Relaxed structures from a DFT study of Ru at the Σ11 (332)[1-10] symmetric tilt grain boundary in fcc Cu

They can include metastable forms and reference structures, such as a clean host or a free molecule. Learned potentials proposed many of the starting structures, and made any amorphous part.

A periodic cell (Cu247Ru), relaxed in r2SCAN with the first 40 atoms held:
248
Lattice="10.1135 0 0 5.0567 11.8591 0 0 0 24.1077" pbc="T T T"
Cu 1.264 0.145 0.593
Cu 3.793 0.145 0.593
Cu 6.321 0.145 0.593
Cu 8.849 0.145 0.593
Cu 2.528 2.314 0.646
Cu 5.057 2.314 0.646
Cu 7.585 2.314 0.646
Cu 10.113 2.314 0.646
Cu 3.793 4.415 1.07
Cu 6.321 4.415 1.07
Cu 8.849 4.415 1.07
Cu 11.377 4.415 1.07
Cu 5.057 6.715 1.414
Cu 7.585 6.715 1.414
Cu 10.113 6.715 1.414
Cu 12.641 6.715 1.414
Cu 6.321 8.959 1.498
Cu 8.849 8.959 1.498
Cu 11.377 8.959 1.498
Cu 13.906 8.959 1.498
Cu 3.793 3.03 22.609
Cu 6.321 3.03 22.609
Cu 8.849 3.03 22.609
Cu 11.377 3.03 22.609
Cu 2.528 0.786 22.694
Cu 5.057 0.786 22.694
Cu 7.585 0.786 22.694
Cu 10.113 0.786 22.694
Cu 6.321 10.344 23.037
Cu 8.849 10.344 23.037
Cu 11.377 10.344 23.037
Cu 13.906 10.344 23.037
Cu 3.793 6.074 23.515
Cu 6.321 6.074 23.515
Cu 8.849 6.074 23.515
Cu 11.377 6.074 23.515
Cu 5.057 8.244 23.462
Cu 7.585 8.244 23.462
Cu 10.113 8.244 23.462
Cu 12.641 8.244 23.462
Cu 5.056 10.944 2.357
Cu 7.586 10.947 2.365
Cu 10.113 10.947 2.365
Cu 12.64 10.947 2.365
Cu 1.264 1.306 2.697
Cu 3.793 1.305 2.7
Cu 6.319 1.305 2.7
Cu 8.847 1.306 2.697
Cu 2.528 3.449 2.984
Cu 5.056 3.449 2.988
Cu 7.583 3.449 2.984
Cu 10.112 3.449 2.983
Cu 3.793 5.652 3.293
Cu 6.319 5.651 3.293
Cu 8.848 5.65 3.294
Cu 11.377 5.651 3.294
Cu 5.056 7.885 3.573
Cu 7.586 7.884 3.577
Cu 10.112 7.886 3.575
Cu 12.639 7.884 3.576
Cu 6.32 9.934 4.183
Cu 8.848 9.938 4.188
Cu 11.374 9.938 4.188
Cu 13.904 9.934 4.183
Cu 2.525 0.228 4.621
Cu 5.054 0.23 4.622
Cu 7.583 0.228 4.621
Cu 10.111 0.222 4.604
Cu 1.264 2.408 4.917
Cu 3.789 2.408 4.924
Cu 6.32 2.408 4.924
Cu 8.846 2.408 4.916
Cu 2.53 4.596 5.205
Cu 5.056 4.592 5.21
Cu 7.581 4.595 5.204
Cu 10.111 4.594 5.205
Cu 3.793 6.789 5.512
Cu 6.319 6.788 5.512
Cu 8.85 6.787 5.515
Cu 11.376 6.787 5.515
Cu 5.055 8.896 6.022
Cu 7.585 8.898 6.024
Cu 10.112 8.901 6.029
Cu 12.639 8.897 6.024
Cu 6.32 11.001 6.535
Cu 8.847 11.008 6.543
Cu 11.377 11.008 6.543
Cu 13.904 11.001 6.534
Cu 10.114 1.326 6.819
Cu 2.528 1.342 6.851
Cu 5.057 1.342 6.851
Cu 7.584 1.342 6.851
Cu 3.796 3.528 7.135
Cu 6.318 3.527 7.136
Cu 8.838 3.533 7.12
Cu 11.388 3.536 7.12
Cu 2.533 5.715 7.431
Cu 5.057 5.711 7.434
Cu 7.58 5.714 7.43
Cu 10.113 5.708 7.431
Cu 3.791 7.862 7.862
Cu 6.318 7.861 7.861
Cu 8.848 7.855 7.862
Cu 11.373 7.854 7.863
Cu 5.054 9.904 8.483
Cu 7.586 9.902 8.483
Cu 10.111 9.906 8.485
Cu 12.635 9.901 8.482
Cu 1.274 0.261 8.762
Cu 3.792 0.283 8.768
Cu 6.314 0.282 8.767
Cu 8.834 0.26 8.761
Cu 2.548 2.488 9.08
Cu 5.054 2.487 9.073
Cu 7.562 2.484 9.08
Ru 10.112 2.472 9.082
Cu 8.834 4.658 9.349
Cu 3.794 4.638 9.353
Cu 6.314 4.636 9.354
Cu 11.386 4.661 9.351
Cu 5.052 6.856 9.687
Cu 7.576 6.859 9.686
Cu 10.108 6.858 9.687
Cu 12.64 6.861 9.687
Cu 3.788 8.842 10.561
Cu 6.314 8.84 10.562
Cu 8.844 8.828 10.574
Cu 11.37 8.828 10.573
Cu 5.052 11.083 10.649
Cu 7.584 11.07 10.649
Cu 10.108 11.072 10.649
Cu 12.633 11.07 10.648
Cu 1.284 1.507 11.035
Cu 3.797 1.521 10.997
Cu 6.308 1.521 10.999
Cu 8.82 1.507 11.034
Cu 2.524 3.629 11.405
Cu 5.051 3.629 11.401
Cu 7.577 3.628 11.407
Cu 10.107 3.629 11.417
Cu 3.785 5.798 11.458
Cu 6.315 5.797 11.458
Cu 8.843 5.798 11.459
Cu 11.371 5.799 11.459
Cu 8.841 11.715 12.65
Cu 11.377 11.713 12.65
Cu 5.053 9.534 12.707
Cu 7.583 9.537 12.708
Cu 10.11 9.548 12.712
Cu 12.637 9.537 12.707
Cu 6.317 11.685 12.663
Cu 13.901 11.684 12.662
Cu 3.788 7.441 13.133
Cu 6.316 7.441 13.134
Cu 8.847 7.445 13.13
Cu 11.37 7.445 13.13
Cu 3.787 2.901 13.541
Cu 6.318 2.901 13.542
Cu 2.522 5.147 13.465
Cu 5.051 5.146 13.463
Cu 7.58 5.147 13.465
Cu 10.107 5.151 13.468
Cu 1.259 2.911 13.559
Cu 8.845 2.912 13.561
Cu 2.521 0.919 14.412
Cu 5.053 0.915 14.418
Cu 7.586 0.919 14.412
Cu 10.11 0.913 14.416
Cu 6.317 10.548 14.767
Cu 13.904 10.548 14.766
Cu 8.846 10.555 14.756
Cu 11.375 10.554 14.756
Cu 5.053 8.406 15.048
Cu 7.582 8.408 15.044
Cu 10.11 8.408 15.047
Cu 12.637 8.408 15.044
Cu 3.787 6.205 15.353
Cu 6.316 6.205 15.353
Cu 8.843 6.21 15.356
Cu 11.374 6.209 15.355
Cu 2.527 3.978 15.633
Cu 5.054 3.974 15.625
Cu 7.58 3.978 15.633
Cu 10.111 3.98 15.634
Cu 1.261 1.927 16.239
Cu 3.79 1.924 16.239
Cu 6.32 1.924 16.238
Cu 8.848 1.927 16.239
Cu 5.056 11.634 16.672
Cu 7.584 11.636 16.668
Cu 10.112 11.633 16.672
Cu 12.641 11.635 16.668
Cu 6.32 9.45 16.981
Cu 13.905 9.45 16.981
Cu 8.849 9.452 16.976
Cu 11.376 9.452 16.977
Cu 5.053 7.266 17.268
Cu 7.581 7.269 17.269
Cu 10.11 7.268 17.271
Cu 12.639 7.269 17.269
Cu 3.792 5.074 17.575
Cu 6.318 5.074 17.575
Cu 8.847 5.075 17.575
Cu 11.377 5.074 17.575
Cu 2.526 2.964 18.081
Cu 5.055 2.964 18.079
Cu 7.583 2.965 18.081
Cu 10.111 2.964 18.082
Cu 1.262 0.855 18.59
Cu 3.79 0.855 18.59
Cu 6.318 0.855 18.59
Cu 8.847 0.855 18.589
Cu 5.055 10.521 18.898
Cu 7.584 10.522 18.897
Cu 10.112 10.521 18.899
Cu 12.64 10.521 18.897
Cu 3.79 8.337 19.193
Cu 6.316 8.337 19.193
Cu 8.845 8.338 19.191
Cu 11.374 8.338 19.191
Cu 5.053 6.157 19.496
Cu 7.581 6.156 19.494
Cu 10.11 6.155 19.497
Cu 12.639 6.156 19.495
Cu 3.79 4.004 19.922
Cu 6.319 4.004 19.922
Cu 8.847 4.004 19.923
Cu 11.375 4.004 19.924
Cu 2.526 1.952 20.531
Cu 5.055 1.953 20.531
Cu 7.584 1.952 20.53
Cu 10.112 1.952 20.532
Cu 6.321 11.58 20.811
Cu 8.849 11.58 20.812
Cu 11.377 11.58 20.812
Cu 13.906 11.58 20.811
Cu 5.056 9.381 21.123
Cu 7.584 9.38 21.123
Cu 10.112 9.379 21.123
Cu 12.641 9.38 21.123
Cu 3.791 7.236 21.413
Cu 6.32 7.236 21.413
Cu 8.848 7.235 21.411
Cu 11.376 7.235 21.411
Cu 2.528 5.016 21.745
Cu 5.056 5.016 21.744
Cu 7.584 5.016 21.744
Cu 10.113 5.016 21.747

A slab (Cu247Ru), relaxed in r2SCAN with the first 40 atoms held:
248
Lattice="10.1135 0 0 5.0567 11.8591 0 0 0 36.2" pbc="T T F"
Cu 3.795 3.041 16.538
Cu 6.323 3.041 16.538
Cu 8.852 3.041 16.538
Cu 11.379 3.041 16.538
Cu 2.531 0.816 16.65
Cu 5.059 0.816 16.65
Cu 7.587 0.816 16.65
Cu 10.115 0.816 16.65
Cu 6.323 10.397 17.02
Cu 8.852 10.397 17.02
Cu 11.379 10.397 17.02
Cu 13.908 10.397 17.02
Cu 3.795 6.149 17.54
Cu 6.323 6.149 17.54
Cu 8.852 6.149 17.54
Cu 11.379 6.149 17.54
Cu 5.059 8.313 17.496
Cu 7.587 8.313 17.496
Cu 10.115 8.313 17.496
Cu 12.644 8.313 17.496
Cu 1.266 0.22 18.663
Cu 3.795 0.22 18.663
Cu 6.323 0.22 18.663
Cu 8.852 0.22 18.663
Cu 2.531 2.384 18.707
Cu 5.059 2.384 18.707
Cu 7.587 2.384 18.707
Cu 10.115 2.384 18.707
Cu 3.795 4.467 19.183
Cu 6.323 4.467 19.183
Cu 8.852 4.467 19.183
Cu 11.379 4.467 19.183
Cu 5.059 6.745 19.553
Cu 7.587 6.745 19.553
Cu 10.115 6.745 19.553
Cu 12.644 6.745 19.553
Cu 6.323 8.971 19.665
Cu 8.852 8.971 19.665
Cu 11.379 8.971 19.665
Cu 13.908 8.971 19.665
Cu 6.319 11.563 6.494
Cu 8.847 11.563 6.494
Cu 11.376 11.564 6.494
Cu 13.904 11.563 6.495
Cu 5.055 9.448 6.796
Cu 7.583 9.448 6.797
Cu 10.112 9.448 6.796
Cu 12.64 9.448 6.796
Cu 3.791 7.311 7.146
Cu 6.319 7.311 7.147
Cu 8.848 7.311 7.147
Cu 11.376 7.311 7.146
Cu 2.527 5.165 7.499
Cu 5.055 5.165 7.499
Cu 7.584 5.165 7.499
Cu 10.112 5.165 7.499
Cu 6.32 3.02 7.85
Cu 8.848 3.021 7.849
Cu 11.377 3.021 7.85
Cu 3.792 3.021 7.85
Cu 2.527 0.906 8.238
Cu 5.055 0.906 8.238
Cu 7.584 0.906 8.238
Cu 10.112 0.906 8.238
Cu 6.321 10.575 8.7
Cu 8.849 10.575 8.7
Cu 11.377 10.575 8.7
Cu 13.906 10.574 8.7
Cu 5.057 8.391 9.038
Cu 7.586 8.391 9.038
Cu 10.114 8.391 9.037
Cu 12.642 8.391 9.038
Cu 3.793 6.219 9.393
Cu 6.321 6.219 9.393
Cu 8.849 6.219 9.393
Cu 11.378 6.219 9.393
Cu 2.529 4.053 9.755
Cu 5.058 4.052 9.755
Cu 7.586 4.052 9.754
Cu 10.115 4.052 9.755
Cu 1.266 1.911 10.167
Cu 3.794 1.911 10.167
Cu 6.323 1.911 10.167
Cu 8.851 1.911 10.167
Cu 5.059 11.649 10.591
Cu 7.588 11.649 10.59
Cu 10.116 11.649 10.591
Cu 12.645 11.649 10.59
Cu 6.324 9.474 10.936
Cu 8.852 9.474 10.936
Cu 11.38 9.474 10.936
Cu 13.909 9.474 10.936
Cu 5.059 7.298 11.288
Cu 7.588 7.298 11.287
Cu 10.116 7.298 11.287
Cu 12.645 7.298 11.287
Cu 3.795 5.125 11.654
Cu 6.324 5.125 11.654
Cu 8.852 5.125 11.655
Cu 11.38 5.126 11.655
Cu 2.53 2.976 12.062
Cu 5.058 2.975 12.063
Cu 7.586 2.976 12.062
Cu 10.115 2.975 12.063
Cu 1.264 0.861 12.523
Cu 3.792 0.861 12.523
Cu 6.321 0.861 12.523
Cu 8.849 0.861 12.523
Cu 5.056 10.546 12.85
Cu 7.585 10.546 12.85
Cu 10.113 10.546 12.851
Cu 12.641 10.546 12.85
Cu 3.791 8.379 13.188
Cu 6.32 8.379 13.188
Cu 8.848 8.378 13.187
Cu 11.376 8.378 13.187
Cu 5.056 6.207 13.546
Cu 7.584 6.207 13.546
Cu 10.113 6.207 13.546
Cu 12.641 6.207 13.545
Cu 3.793 4.03 13.945
Cu 6.321 4.029 13.945
Cu 8.85 4.029 13.945
Cu 11.378 4.03 13.945
Cu 2.529 1.956 14.467
Cu 5.057 1.956 14.467
Cu 7.585 1.956 14.466
Cu 10.114 1.956 14.468
Cu 6.322 11.605 14.766
Cu 8.85 11.605 14.767
Cu 11.379 11.606 14.767
Cu 13.907 11.605 14.766
Cu 5.058 9.428 15.109
Cu 7.586 9.428 15.11
Cu 10.115 9.427 15.109
Cu 12.643 9.428 15.11
Cu 3.795 7.301 15.439
Cu 6.323 7.301 15.439
Cu 8.851 7.301 15.44
Cu 11.38 7.301 15.44
Cu 2.53 5.069 15.775
Cu 5.059 5.068 15.776
Cu 7.587 5.069 15.775
Cu 10.116 5.069 15.775
Cu 5.058 11 20.423
Cu 7.587 10.998 20.428
Cu 10.115 10.997 20.425
Cu 12.643 10.999 20.429
Cu 1.265 1.37 20.765
Cu 3.794 1.37 20.764
Cu 6.322 1.371 20.765
Cu 8.85 1.37 20.765
Cu 2.529 3.497 21.095
Cu 5.058 3.497 21.095
Cu 7.586 3.497 21.095
Cu 10.114 3.497 21.092
Cu 3.794 5.674 21.438
Cu 6.322 5.674 21.438
Cu 8.85 5.675 21.436
Cu 11.379 5.675 21.436
Cu 5.057 7.883 21.739
Cu 7.584 7.884 21.732
Cu 10.114 7.884 21.734
Cu 12.644 7.884 21.732
Cu 6.318 9.96 22.253
Cu 8.849 9.959 22.256
Cu 11.379 9.959 22.256
Cu 13.909 9.96 22.254
Cu 2.529 0.276 22.66
Cu 5.056 0.274 22.657
Cu 7.584 0.277 22.66
Cu 10.113 0.275 22.659
Cu 1.263 2.447 23.017
Cu 3.793 2.446 23.018
Cu 6.319 2.447 23.018
Cu 8.849 2.447 23.017
Cu 2.528 4.614 23.356
Cu 5.057 4.615 23.355
Cu 7.585 4.615 23.356
Cu 10.113 4.617 23.352
Cu 3.792 6.788 23.684
Cu 6.323 6.788 23.683
Cu 8.848 6.789 23.676
Cu 11.38 6.789 23.676
Cu 5.058 8.903 24.142
Cu 7.581 8.906 24.13
Cu 10.115 8.905 24.135
Cu 12.648 8.907 24.132
Cu 6.324 11.051 24.55
Cu 8.853 11.05 24.552
Cu 11.38 11.05 24.552
Cu 13.907 11.051 24.55
Cu 2.532 1.364 24.917
Cu 5.059 1.363 24.918
Cu 7.586 1.365 24.917
Cu 10.115 1.363 24.918
Cu 3.794 3.54 25.271
Cu 6.324 3.54 25.272
Cu 8.852 3.541 25.267
Cu 11.378 3.54 25.266
Cu 2.533 5.715 25.616
Cu 5.058 5.714 25.615
Cu 7.583 5.714 25.617
Cu 10.115 5.717 25.609
Cu 3.795 7.838 26.037
Cu 6.32 7.837 26.036
Cu 8.835 7.848 26.014
Cu 11.394 7.849 26.015
Cu 5.057 9.979 26.449
Cu 7.585 9.978 26.451
Cu 10.113 9.966 26.456
Cu 12.642 9.98 26.452
Cu 1.264 0.285 26.812
Cu 3.794 0.279 26.814
Cu 6.317 0.279 26.814
Cu 8.848 0.286 26.812
Cu 2.531 2.45 27.163
Cu 5.056 2.457 27.168
Cu 7.581 2.451 27.163
Cu 10.113 2.451 27.168
Cu 3.79 4.64 27.508
Cu 6.32 4.639 27.509
Cu 8.836 4.616 27.509
Cu 11.388 4.617 27.508
Cu 5.055 6.826 27.962
Cu 7.568 6.836 27.98
Ru 10.112 6.825 27.973
Cu 12.655 6.836 27.98
Cu 6.315 8.949 28.357
Cu 13.909 8.95 28.356
Cu 8.836 8.959 28.379
Cu 11.387 8.96 28.38
Cu 5.055 11.092 28.706
Cu 7.576 11.1 28.706
Cu 10.111 11.087 28.712
Cu 12.646 11.101 28.705
Cu 1.258 1.383 29.061
Cu 3.791 1.373 29.057
Cu 6.318 1.373 29.056
Cu 8.852 1.384 29.061
Cu 2.534 3.504 29.414
Cu 5.055 3.509 29.418
Cu 7.575 3.504 29.414
Cu 10.111 3.515 29.418
Cu 3.796 5.618 29.718
Cu 6.314 5.619 29.718
Cu 8.831 5.621 29.751
Cu 11.393 5.62 29.751

A slab (Cu247Ru), relaxed in r2SCAN with the first 40 atoms held:
248
Lattice="10.1135 0 0 5.0567 11.8591 0 0 0 36.2" pbc="T T F"
Cu 3.795 3.041 16.538
Cu 6.323 3.041 16.538
Cu 8.852 3.041 16.538
Cu 11.379 3.041 16.538
Cu 2.531 0.816 16.65
Cu 5.059 0.816 16.65
Cu 7.587 0.816 16.65
Cu 10.115 0.816 16.65
Cu 6.323 10.397 17.02
Cu 8.852 10.397 17.02
Cu 11.379 10.397 17.02
Cu 13.908 10.397 17.02
Cu 3.795 6.149 17.54
Cu 6.323 6.149 17.54
Cu 8.852 6.149 17.54
Cu 11.379 6.149 17.54
Cu 5.059 8.313 17.496
Cu 7.587 8.313 17.496
Cu 10.115 8.313 17.496
Cu 12.644 8.313 17.496
Cu 1.266 0.22 18.663
Cu 3.795 0.22 18.663
Cu 6.323 0.22 18.663
Cu 8.852 0.22 18.663
Cu 2.531 2.384 18.707
Cu 5.059 2.384 18.707
Cu 7.587 2.384 18.707
Cu 10.115 2.384 18.707
Cu 3.795 4.467 19.183
Cu 6.323 4.467 19.183
Cu 8.852 4.467 19.183
Cu 11.379 4.467 19.183
Cu 5.059 6.745 19.553
Cu 7.587 6.745 19.553
Cu 10.115 6.745 19.553
Cu 12.644 6.745 19.553
Cu 6.323 8.971 19.665
Cu 8.852 8.971 19.665
Cu 11.379 8.971 19.665
Cu 13.908 8.971 19.665
Cu 6.319 11.563 6.495
Cu 8.847 11.563 6.495
Cu 11.375 11.563 6.495
Cu 13.904 11.563 6.495
Cu 5.055 9.448 6.797
Cu 7.583 9.448 6.797
Cu 10.111 9.448 6.797
Cu 12.64 9.448 6.797
Cu 3.791 7.311 7.147
Cu 6.319 7.311 7.147
Cu 8.847 7.311 7.147
Cu 11.376 7.311 7.147
Cu 2.527 5.165 7.499
Cu 5.055 5.165 7.499
Cu 7.583 5.165 7.5
Cu 10.112 5.165 7.499
Cu 6.32 3.021 7.85
Cu 3.791 3.02 7.851
Cu 8.848 3.02 7.85
Cu 11.376 3.021 7.851
Cu 2.527 0.906 8.238
Cu 5.055 0.906 8.239
Cu 7.584 0.906 8.239
Cu 10.112 0.906 8.238
Cu 6.32 10.575 8.701
Cu 8.849 10.575 8.7
Cu 11.377 10.574 8.701
Cu 13.906 10.574 8.7
Cu 5.057 8.391 9.038
Cu 7.585 8.391 9.038
Cu 10.114 8.391 9.039
Cu 12.642 8.391 9.039
Cu 3.792 6.219 9.393
Cu 6.321 6.219 9.393
Cu 8.849 6.219 9.392
Cu 11.377 6.219 9.392
Cu 2.53 4.052 9.755
Cu 5.058 4.052 9.755
Cu 7.586 4.052 9.755
Cu 10.114 4.052 9.755
Cu 1.266 1.911 10.168
Cu 3.794 1.911 10.167
Cu 6.323 1.911 10.167
Cu 8.851 1.911 10.167
Cu 5.059 11.649 10.591
Cu 7.588 11.649 10.591
Cu 10.116 11.649 10.591
Cu 12.645 11.649 10.591
Cu 6.324 9.474 10.937
Cu 8.852 9.474 10.936
Cu 11.381 9.474 10.937
Cu 13.909 9.474 10.936
Cu 5.059 7.298 11.287
Cu 7.588 7.298 11.287
Cu 10.116 7.298 11.287
Cu 12.644 7.298 11.287
Cu 3.795 5.125 11.654
Cu 6.324 5.126 11.655
Cu 8.852 5.126 11.655
Cu 11.38 5.125 11.654
Cu 2.53 2.976 12.063
Cu 5.058 2.976 12.063
Cu 7.587 2.975 12.063
Cu 10.114 2.976 12.063
Cu 1.264 0.861 12.524
Cu 3.792 0.861 12.523
Cu 6.321 0.861 12.523
Cu 8.849 0.861 12.524
Cu 5.056 10.546 12.851
Cu 7.585 10.546 12.851
Cu 10.113 10.546 12.851
Cu 12.642 10.546 12.851
Cu 3.791 8.378 13.187
Cu 6.32 8.378 13.187
Cu 8.848 8.378 13.187
Cu 11.376 8.378 13.188
Cu 5.056 6.207 13.546
Cu 7.584 6.207 13.546
Cu 10.113 6.207 13.545
Cu 12.641 6.207 13.545
Cu 3.793 4.03 13.946
Cu 6.321 4.029 13.945
Cu 8.849 4.03 13.946
Cu 11.378 4.029 13.945
Cu 2.529 1.956 14.467
Cu 5.057 1.956 14.468
Cu 7.585 1.956 14.468
Cu 10.114 1.956 14.467
Cu 6.322 11.605 14.767
Cu 8.851 11.606 14.767
Cu 11.379 11.605 14.766
Cu 13.907 11.606 14.767
Cu 5.057 9.427 15.108
Cu 7.587 9.427 15.109
Cu 10.115 9.427 15.11
Cu 12.643 9.428 15.11
Cu 3.794 7.3 15.439
Cu 6.323 7.301 15.44
Cu 8.852 7.3 15.439
Cu 11.38 7.3 15.44
Cu 2.53 5.069 15.776
Cu 5.06 5.069 15.775
Cu 7.587 5.069 15.776
Cu 10.116 5.069 15.776
Cu 5.059 10.999 20.429
Cu 7.587 10.998 20.428
Cu 10.115 10.999 20.427
Cu 12.644 10.999 20.427
Cu 1.266 1.372 20.763
Cu 3.793 1.371 20.765
Cu 6.322 1.371 20.765
Cu 8.851 1.371 20.765
Cu 2.529 3.498 21.093
Cu 5.058 3.498 21.095
Cu 7.586 3.498 21.095
Cu 10.114 3.497 21.093
Cu 3.795 5.676 21.436
Cu 6.322 5.676 21.439
Cu 8.85 5.675 21.436
Cu 11.379 5.676 21.436
Cu 5.057 7.888 21.733
Cu 7.586 7.888 21.732
Cu 10.114 7.886 21.736
Cu 12.642 7.886 21.736
Cu 6.322 9.959 22.259
Cu 8.851 9.96 22.259
Cu 11.378 9.96 22.259
Cu 13.905 9.96 22.259
Cu 2.528 0.278 22.658
Cu 5.056 0.28 22.659
Cu 7.584 0.279 22.659
Cu 10.113 0.279 22.657
Cu 3.789 2.45 23.019
Cu 8.851 2.449 23.019
Cu 1.264 2.451 23.018
Cu 6.32 2.451 23.02
Cu 2.529 4.617 23.351
Cu 5.056 4.617 23.355
Cu 7.587 4.618 23.355
Cu 10.113 4.617 23.35
Cu 3.793 6.794 23.679
Cu 6.321 6.793 23.677
Cu 8.849 6.794 23.677
Cu 11.378 6.791 23.682
Cu 5.056 8.906 24.141
Cu 7.587 8.906 24.14
Cu 10.116 8.905 24.144
Cu 12.641 8.905 24.144
Cu 6.323 11.056 24.547
Cu 8.852 11.056 24.548
Cu 13.908 11.056 24.549
Cu 11.38 11.059 24.552
Cu 2.529 1.369 24.916
Cu 5.057 1.371 24.919
Cu 7.588 1.37 24.919
Cu 10.116 1.37 24.916
Cu 3.794 3.544 25.269
Cu 6.323 3.546 25.274
Cu 8.85 3.543 25.269
Cu 11.38 3.549 25.271
Cu 2.537 5.725 25.606
Cu 5.061 5.725 25.609
Cu 7.582 5.725 25.608
Cu 10.106 5.724 25.605
Cu 3.793 7.844 26.04
Cu 6.321 7.845 26.034
Cu 8.849 7.843 26.038
Cu 11.377 7.834 26.044
Cu 5.058 9.985 26.447
Cu 7.583 9.985 26.446
Cu 10.114 9.979 26.449
Cu 12.639 9.979 26.449
Cu 1.262 0.29 26.81
Cu 3.792 0.287 26.81
Cu 6.319 0.29 26.814
Cu 8.845 0.286 26.81
Cu 2.536 2.448 27.171
Cu 10.103 2.447 27.171
Cu 5.056 2.459 27.171
Cu 7.582 2.457 27.171
Cu 3.821 4.644 27.498
Cu 6.318 4.645 27.503
Cu 8.815 4.642 27.498
Ru 11.375 4.669 27.587
Cu 5.058 6.842 27.967
Cu 7.578 6.841 27.967
Cu 10.098 6.863 27.989
Cu 12.65 6.865 27.989
Cu 6.318 8.955 28.356
Cu 8.838 8.964 28.351
Cu 11.374 8.963 28.357
Cu 13.911 8.965 28.35
Cu 5.057 11.102 28.706
Cu 7.578 11.102 28.706
Cu 10.108 11.093 28.706
Cu 12.639 11.093 28.706
Cu 1.261 1.375 29.066
Cu 3.796 1.373 29.067
Cu 6.317 1.373 29.065
Cu 8.838 1.372 29.066
Cu 2.547 3.5 29.446
Cu 5.061 3.505 29.418
Cu 7.573 3.505 29.417
Cu 10.088 3.499 29.447
Cu 3.808 5.623 29.703
Cu 6.317 5.629 29.712
Cu 8.827 5.622 29.703
Cu 11.374 5.667 29.807
